Relaxed structures from a DFT study of the reaction Cl* → Cl(g) (desorption of a radical) at a surface Ga atom on otherwise H-covered GaN(0001)-2×2 with N adatoms

They can include metastable forms and reference structures, such as a clean host or a free molecule. Learned potentials proposed many of the starting structures, and made any amorphous part.

A slab (B3F9Ga48H14N51, net moment 1 μB), relaxed in r2SCAN+rVV10 with the first 45 atoms held:
125
Lattice="11.0051 0 0 -5.5026 9.5307 0 0 0 25" pbc="T T F"
F 3.091 1.156 6
F 8.459 2.099 6
F -0.544 3.099 6
F -2.412 4.332 6
F 2.956 5.276 6
F 4.958 6.276 6
F 3.091 7.509 6
F -2.546 8.453 6
F -0.544 9.453 6
B 3.668 0 6.457
B -1.834 3.177 6.457
B 3.668 6.354 6.457
H 9.171 0 6.987
H 0.917 1.588 6.987
H 6.42 1.588 6.987
H 3.668 3.177 6.987
H 0.917 4.765 6.987
H 6.42 4.765 6.987
H -1.834 6.354 6.987
H -4.585 7.942 6.987
H 0.917 7.942 6.987
N 3.668 0 7.997
N 9.171 0 7.997
N 0.917 1.588 7.997
N 6.42 1.588 7.997
N -1.834 3.177 7.997
N 3.668 3.177 7.997
N 0.917 4.765 7.997
N 6.42 4.765 7.997
N -1.834 6.354 7.997
N 3.668 6.354 7.997
N -4.585 7.942 7.997
N 0.917 7.942 7.997
Ga 1.834 0 8.635
Ga 7.337 0 8.635
Ga -0.917 1.588 8.635
Ga 4.586 1.588 8.635
Ga 1.834 3.177 8.635
Ga 7.337 3.177 8.635
Ga -0.917 4.765 8.635
Ga 4.585 4.765 8.635
Ga -3.668 6.354 8.635
Ga 1.834 6.354 8.635
Ga -0.917 7.942 8.635
Ga 4.585 7.942 8.635
N 7.341 0.008 10.572
N 4.589 1.594 10.572
N 10.081 1.582 10.58
N 1.839 3.185 10.572
N 7.334 3.168 10.58
N -0.915 4.772 10.572
N 4.58 4.76 10.58
N 1.832 6.345 10.58
N -3.664 6.361 10.572
N -0.923 7.936 10.58
N 4.588 7.947 10.572
N -3.67 9.521 10.58
Ga 3.676 0.01 11.223
Ga 0.916 1.587 11.196
Ga 6.407 1.589 11.243
Ga -1.829 3.189 11.223
Ga 3.677 3.166 11.24
Ga 0.903 4.768 11.24
Ga 6.419 4.764 11.2
Ga -1.827 6.343 11.243
Ga 3.674 6.364 11.226
Ga 0.916 7.941 11.2
Ga 6.405 7.942 11.24
Ga 3.675 9.518 11.24
N 0.918 1.59 13.109
N 6.421 4.767 13.112
N 0.918 7.944 13.112
N 3.683 0.023 13.182
N 6.396 1.588 13.194
N -1.821 3.202 13.182
N 3.682 3.155 13.191
N 0.891 4.766 13.191
N -1.823 6.334 13.194
N 3.681 6.375 13.185
N 6.394 7.94 13.191
N 3.68 9.507 13.191
Ga 1.828 0.015 13.769
Ga -0.901 1.591 13.769
Ga 1.826 3.163 13.774
Ga 7.33 3.195 13.781
Ga 4.604 4.767 13.781
Ga 7.326 6.338 13.786
Ga 1.826 6.371 13.781
Ga -0.898 7.945 13.781
Ga 1.825 9.514 13.786
Ga 4.586 1.588 13.933
Ga -0.918 4.766 13.933
Ga 4.584 7.94 13.933
N 1.818 0.032 15.674
N -0.881 1.59 15.674
N 1.816 3.146 15.679
N 7.319 3.217 15.682
N 4.628 4.764 15.682
N 7.313 6.319 15.687
N 1.811 6.39 15.682
N -0.874 7.947 15.682
N 1.816 9.492 15.687
N 4.589 1.59 16.12
N -0.918 4.769 16.12
N 4.585 7.941 16.12
Ga 0.917 1.588 16.395
Ga 6.419 4.765 16.421
Ga 0.917 7.942 16.421
Ga 9.092 0.142 16.459
Ga 6.589 1.59 16.45
Ga 9.092 3.038 16.459
Ga 3.587 3.318 16.459
Ga 1.08 4.766 16.459
Ga 3.585 6.209 16.45
Ga -1.918 6.502 16.45
Ga -4.423 7.945 16.459
Ga -1.915 9.393 16.459
N 8.258 1.591 17.667
N 2.751 4.765 17.667
N -2.752 7.948 17.667
H 6.417 4.762 17.997
H 0.915 7.939 17.997
H 8.257 1.592 18.683
H 2.752 4.766 18.683
H -2.751 7.947 18.683
